Relaxed crystal structures

CsRbI2 (R-3m), relaxed in PBE:
{"group": "R-3m", "cell": {"a": 5.42, "c": 26.613}, "sites": [["Cs", "3a", 0, 0, 0], ["Rb", "3b", 0, 0, 0.5], ["I", "6c", 0, 0, 0.2457]]}

Cs2AgI (R-3m), relaxed in PBE:
{"group": "R-3m", "cell": {"a": 5.517, "c": 27.208}, "sites": [["I", "3a", 0, 0, 0], ["Ag", "3b", 0, 0, 0.5], ["Cs", "6c", 0, 0, 0.2495]]}

Cs2AuI (R-3m), relaxed in PBE:
{"group": "R-3m", "cell": {"a": 5.407, "c": 26.561}, "sites": [["I", "3a", 0, 0, 0], ["Au", "3b", 0, 0, 0.5], ["Cs", "6c", 0, 0, 0.2457]]}

Cs2HgTe (Fm-3m), relaxed in PBE:
{"group": "Fm-3m", "cell": {"a": 9.114}, "sites": [["Cs", "8c", 0.25, 0.25, 0.25], ["Hg", "4a", 0, 0, 0], ["Te", "4b", 0.5, 0.5, 0.5]]}
